Relaxed structures from a DFT study of C at the coincidence interface of Mo(110) with β-Si3N4(0001)

They can include metastable forms and reference structures, such as a clean host or a free molecule. Learned potentials proposed many of the starting structures, and made any amorphous part.

A slab (CMo90N64Si48), relaxed in r2SCAN with the first 43 atoms held:
203
Lattice="0 7.7175 0 -13.6428 0 0 0 0 36.51" pbc="T T F"
N -2.222 1.028 15.489
N -11.529 1.501 15.456
N -6.637 1.457 15.515
Si -1.19 2.458 15.539
N -9.056 4.964 15.523
N -4.761 5.199 15.489
N -13.46 5.405 15.544
Si -8.401 1.648 15.637
Si -4.013 3.615 15.604
N -2.261 3.849 15.639
Si -1.586 5.47 15.646
Si -10.848 7.625 15.613
Si -7.99 6.339 15.655
N -9.079 0.025 15.752
Si -12.052 2.371 16.849
Si -2.784 0.249 16.934
Si -5.623 1.343 16.92
N -0.108 2.521 16.851
Si -5.175 6.053 16.932
N -4.514 7.683 16.855
N -8.998 2.539 17.006
N -4.45 2.666 16.996
N -11.335 4.028 17.02
Si -9.538 4.213 17.011
Si -12.49 5.491 16.966
N -6.906 6.341 17.044
N -11.491 6.929 17.059
N -2.11 6.243 17.164
Mo -10.009 7.399 18.808
Mo -0.08 2.378 18.908
Mo -10.734 2.497 18.911
Mo -8.019 2.453 18.875
Mo -2.741 2.455 18.899
Mo -0.84 5.131 18.929
Mo -3.559 5.167 18.913
Mo -12.633 7.645 18.93
Mo -7.268 7.608 18.887
Mo -5.392 2.706 18.978
Mo -6.336 5.132 18.998
Mo -1.684 7.586 19.049
Mo -4.545 7.692 19.109
Mo -11.815 4.852 19.179
Mo -9.018 5.067 19.243
C -6.85 1.737 5.777
N -2.38 3.765 6.498
Si -9.268 1.928 6.561
N -9.171 0.027 6.672
N -1.832 0.195 6.806
N -6.378 1.604 6.855
N -4.852 5.216 6.906
N -11.311 1.443 6.988
N -9.196 5.042 6.973
Si -3.912 3.923 7.09
N -0.073 5.178 7.138
Si -8.303 6.362 7.153
Si -1.337 6.387 7.171
Si -10.773 7.62 7.168
Si -0.96 3.678 7.251
N -4.55 0.014 8.228
Si -5.299 6.104 8.233
Si -2.799 0.107 8.27
Si -5.495 1.449 8.335
Si -12.032 2.298 8.29
N -8.975 2.499 8.309
N -0.175 2.581 8.302
N -4.425 2.818 8.348
N -11.394 3.913 8.283
Si -9.609 4.126 8.304
Si -12.463 5.251 8.415
N -7.068 6.435 8.351
N -11.478 6.695 8.399
N -2.216 6.198 8.604
N -9.14 0.034 9.722
N -2.253 0.99 9.719
N -6.589 1.499 9.718
Si -8.383 1.667 9.692
Si -1.219 2.385 9.748
N -11.668 1.432 9.782
Si -4.044 3.695 9.804
N -2.249 3.81 9.754
N -9.106 4.92 9.813
N -4.852 5.263 9.769
Si -8.066 6.338 9.819
N -13.428 5.323 9.877
Si -1.557 5.413 9.93
Si -10.898 7.576 9.852
N -4.567 0.015 11.179
Si -2.804 0.183 11.189
Si -5.619 1.437 11.191
Si -12.119 2.291 11.213
N -0.241 2.414 11.199
N -8.848 2.47 11.207
N -4.539 2.835 11.229
N -11.381 3.89 11.239
Si -9.606 4.064 11.231
Si -5.301 6.124 11.202
N -7.066 6.333 11.248
Si -12.423 5.304 11.291
N -2.065 6.3 11.322
N -11.377 6.726 11.281
N -2.282 1.023 12.633
N -11.602 1.449 12.644
N -6.602 1.468 12.64
Si -1.234 2.441 12.644
N -4.818 5.259 12.646
N -9.09 0.03 12.713
Si -8.365 1.641 12.671
Si -4.04 3.673 12.682
N -2.276 3.861 12.684
N -9.092 4.906 12.676
N -13.426 5.342 12.719
Si -8.045 6.326 12.71
Si -10.843 7.577 12.714
Si -1.558 5.468 12.753
N -4.566 0.002 14.102
Si -2.806 0.192 14.079
Si -5.614 1.427 14.083
Si -12.1 2.327 14.056
N -8.859 2.477 14.133
N -0.223 2.451 14.063
N -4.527 2.811 14.116
N -11.376 3.933 14.146
Si -9.596 4.084 14.126
Si -12.419 5.351 14.139
Si -5.286 6.104 14.094
N -7.044 6.319 14.148
N -2.08 6.307 14.179
N -11.356 6.756 14.165
Mo -11.742 1.157 21.086
Mo -9.006 1.201 21.11
Mo -1.76 3.775 21.105
Mo -13.569 6.317 21.148
Mo -6.295 1.24 21.183
Mo -3.563 1.245 21.162
Mo -0.848 1.193 21.208
Mo -12.67 3.709 21.193
Mo -7.191 3.769 21.232
Mo -4.476 3.813 21.184
Mo -10.842 6.346 21.19
Mo -2.663 6.338 21.179
Mo -8.095 6.413 21.231
Mo -5.405 6.36 21.187
Mo -9.904 3.725 21.252
Mo -13.575 2.464 23.394
Mo -10.842 2.467 23.404
Mo -8.108 2.478 23.422
Mo -5.375 2.492 23.407
Mo -2.658 2.497 23.402
Mo -0.837 5.05 23.394
Mo -11.761 5.053 23.41
Mo -9.031 5.063 23.43
Mo -6.301 5.058 23.419
Mo -3.566 5.066 23.401
Mo -12.657 7.617 23.406
Mo -9.945 7.635 23.399
Mo -7.207 7.641 23.4
Mo -4.475 7.639 23.413
Mo -1.749 7.631 23.392
Mo -11.757 1.194 25.629
Mo -9.026 1.198 25.642
Mo -6.296 1.204 25.641
Mo -3.564 1.202 25.629
Mo -0.839 1.199 25.624
Mo -12.664 3.768 25.631
Mo -9.937 3.768 25.634
Mo -7.205 3.773 25.643
Mo -4.476 3.776 25.641
Mo -1.747 3.77 25.627
Mo -13.576 6.342 25.629
Mo -10.846 6.344 25.643
Mo -8.118 6.348 25.645
Mo -2.656 6.344 25.633
Mo -5.385 6.352 25.639
Mo -13.575 2.483 27.87
Mo -10.847 2.487 27.879
Mo -8.12 2.486 27.879
Mo -5.385 2.484 27.878
Mo -2.657 2.483 27.873
Mo -11.758 5.056 27.873
Mo -9.026 5.061 27.882
Mo -6.297 5.057 27.88
Mo -3.568 5.056 27.875
Mo -0.84 5.057 27.875
Mo -12.667 7.631 27.875
Mo -9.94 7.63 27.878
Mo -7.207 7.632 27.881
Mo -4.479 7.628 27.877
Mo -1.751 7.629 27.874
Mo -11.76 1.199 30.003
Mo -9.03 1.201 30.005
Mo -6.297 1.197 30.003
Mo -3.566 1.199 30.005
Mo -0.841 1.2 30.003
Mo -12.665 3.772 30.005
Mo -9.941 3.77 30.005
Mo -7.206 3.772 30.004
Mo -4.474 3.772 30.003
Mo -1.746 3.772 29.999
Mo -13.576 6.343 30.002
Mo -10.848 6.346 30.007
Mo -8.121 6.342 30.005
Mo -5.387 6.344 30.004
Mo -2.659 6.345 30.001

A slab (CMo90N64Si48), relaxed in r2SCAN with the first 43 atoms held:
203
Lattice="0 7.7175 0 -13.6428 0 0 0 0 36.51" pbc="T T F"
N -2.222 1.028 15.489
N -11.529 1.501 15.456
N -6.637 1.457 15.515
Si -1.19 2.458 15.539
N -9.056 4.964 15.523
N -4.761 5.199 15.489
N -13.46 5.405 15.544
Si -8.401 1.648 15.637
Si -4.013 3.615 15.604
N -2.261 3.849 15.639
Si -1.586 5.47 15.646
Si -10.848 7.625 15.613
Si -7.99 6.339 15.655
N -9.079 0.025 15.752
Si -12.052 2.371 16.849
Si -2.784 0.249 16.934
Si -5.623 1.343 16.92
N -0.108 2.521 16.851
Si -5.175 6.053 16.932
N -4.514 7.683 16.855
N -8.998 2.539 17.006
N -4.45 2.666 16.996
N -11.335 4.028 17.02
Si -9.538 4.213 17.011
Si -12.49 5.491 16.966
N -6.906 6.341 17.044
N -11.491 6.929 17.059
N -2.11 6.243 17.164
Mo -10.009 7.399 18.808
Mo -0.08 2.378 18.908
Mo -10.734 2.497 18.911
Mo -8.019 2.453 18.875
Mo -2.741 2.455 18.899
Mo -0.84 5.131 18.929
Mo -3.559 5.167 18.913
Mo -12.633 7.645 18.93
Mo -7.268 7.608 18.887
Mo -5.392 2.706 18.978
Mo -6.336 5.132 18.998
Mo -1.684 7.586 19.049
Mo -4.545 7.692 19.109
Mo -11.815 4.852 19.179
Mo -9.018 5.067 19.243
C -6.766 0.152 6.301
N -2.366 3.73 6.492
Si -9.379 1.95 6.557
N -9.239 0.069 6.713
N -1.801 0.212 6.82
N -6.313 1.135 6.751
N -4.811 5.244 6.927
N -11.331 1.478 6.988
N -9.074 5.138 6.971
Si -8.158 6.482 7.047
Si -3.888 3.936 7.084
N -0.056 5.183 7.13
Si -0.945 3.684 7.249
Si -1.294 6.407 7.178
Si -10.813 7.641 7.195
Si -2.758 0.103 8.29
Si -5.458 1.408 8.34
Si -12.008 2.342 8.302
N -8.971 2.533 8.288
N -0.155 2.606 8.315
N -4.461 2.816 8.311
N -11.355 3.953 8.258
Si -9.547 4.196 8.258
Si -5.281 6.093 8.279
N -4.494 7.714 8.289
Si -12.452 5.258 8.421
N -7.033 6.422 8.405
N -11.512 6.723 8.421
N -2.18 6.195 8.601
N -9.135 0.052 9.727
N -2.231 0.992 9.73
N -6.586 1.497 9.686
Si -8.395 1.685 9.671
N -2.257 3.8 9.741
N -11.65 1.458 9.786
Si -1.204 2.391 9.752
Si -4.05 3.678 9.797
N -9.103 4.943 9.809
N -4.836 5.247 9.79
Si -8.058 6.349 9.816
N -13.425 5.309 9.881
Si -1.551 5.402 9.933
Si -10.89 7.594 9.862
N -4.565 0.009 11.184
Si -2.8 0.18 11.194
Si -5.621 1.426 11.183
Si -12.109 2.305 11.219
N -0.233 2.423 11.205
N -8.837 2.484 11.197
N -4.538 2.822 11.222
N -11.375 3.902 11.239
Si -9.599 4.077 11.218
Si -5.304 6.118 11.214
Si -12.419 5.31 11.293
N -7.064 6.338 11.259
N -2.064 6.294 11.32
N -11.381 6.738 11.284
N -2.279 1.021 12.635
N -11.597 1.457 12.647
N -6.602 1.468 12.631
Si -1.23 2.44 12.647
N -9.09 0.037 12.714
Si -8.365 1.647 12.663
Si -4.04 3.667 12.679
N -2.275 3.857 12.68
N -9.092 4.911 12.674
N -13.426 5.344 12.72
N -4.819 5.251 12.652
Si -8.044 6.33 12.712
Si -10.842 7.583 12.718
Si -1.557 5.465 12.754
N -4.566 0 14.101
Si -2.807 0.191 14.081
Si -5.615 1.424 14.08
Si -12.098 2.331 14.059
N -8.856 2.48 14.13
N -0.222 2.452 14.065
N -4.526 2.808 14.114
N -11.375 3.936 14.148
Si -9.594 4.086 14.122
Si -12.418 5.353 14.14
Si -5.288 6.102 14.096
N -7.044 6.321 14.151
N -2.081 6.305 14.178
N -11.356 6.759 14.166
Mo -11.743 1.157 21.086
Mo -9.006 1.201 21.11
Mo -1.76 3.775 21.105
Mo -13.57 6.317 21.148
Mo -6.295 1.24 21.183
Mo -3.564 1.244 21.162
Mo -0.849 1.193 21.208
Mo -12.67 3.709 21.193
Mo -7.191 3.769 21.232
Mo -4.476 3.813 21.184
Mo -10.842 6.346 21.191
Mo -2.663 6.338 21.179
Mo -8.095 6.413 21.231
Mo -5.405 6.36 21.187
Mo -9.904 3.725 21.252
Mo -13.576 2.464 23.394
Mo -10.842 2.467 23.404
Mo -8.109 2.478 23.422
Mo -5.375 2.492 23.407
Mo -2.658 2.497 23.402
Mo -0.838 5.05 23.394
Mo -11.761 5.053 23.41
Mo -9.031 5.063 23.431
Mo -6.301 5.058 23.419
Mo -3.567 5.066 23.401
Mo -12.657 7.617 23.406
Mo -9.946 7.635 23.399
Mo -7.208 7.641 23.4
Mo -4.475 7.639 23.413
Mo -1.75 7.631 23.392
Mo -11.757 1.194 25.629
Mo -9.026 1.198 25.642
Mo -6.297 1.204 25.641
Mo -3.565 1.201 25.629
Mo -0.839 1.199 25.624
Mo -12.664 3.768 25.632
Mo -9.938 3.768 25.634
Mo -7.205 3.773 25.643
Mo -4.476 3.776 25.641
Mo -1.748 3.77 25.627
Mo -13.577 6.342 25.63
Mo -10.846 6.344 25.643
Mo -8.119 6.348 25.645
Mo -2.656 6.344 25.633
Mo -5.386 6.352 25.639
Mo -13.576 2.483 27.871
Mo -10.848 2.487 27.879
Mo -8.121 2.485 27.879
Mo -5.386 2.484 27.879
Mo -2.658 2.483 27.873
Mo -11.758 5.056 27.873
Mo -9.027 5.06 27.882
Mo -6.298 5.057 27.88
Mo -3.569 5.056 27.875
Mo -0.841 5.056 27.875
Mo -12.668 7.63 27.875
Mo -9.941 7.63 27.878
Mo -7.208 7.632 27.881
Mo -4.48 7.628 27.877
Mo -1.752 7.629 27.874
Mo -11.761 1.199 30.003
Mo -9.031 1.2 30.005
Mo -6.298 1.197 30.003
Mo -3.567 1.199 30.005
Mo -0.842 1.2 30.003
Mo -12.666 3.772 30.005
Mo -9.942 3.77 30.005
Mo -7.207 3.772 30.004
Mo -4.475 3.771 30.003
Mo -1.747 3.771 29.999
Mo -13.577 6.342 30.002
Mo -10.849 6.346 30.007
Mo -8.122 6.342 30.005
Mo -5.388 6.344 30.004
Mo -2.66 6.345 30.001
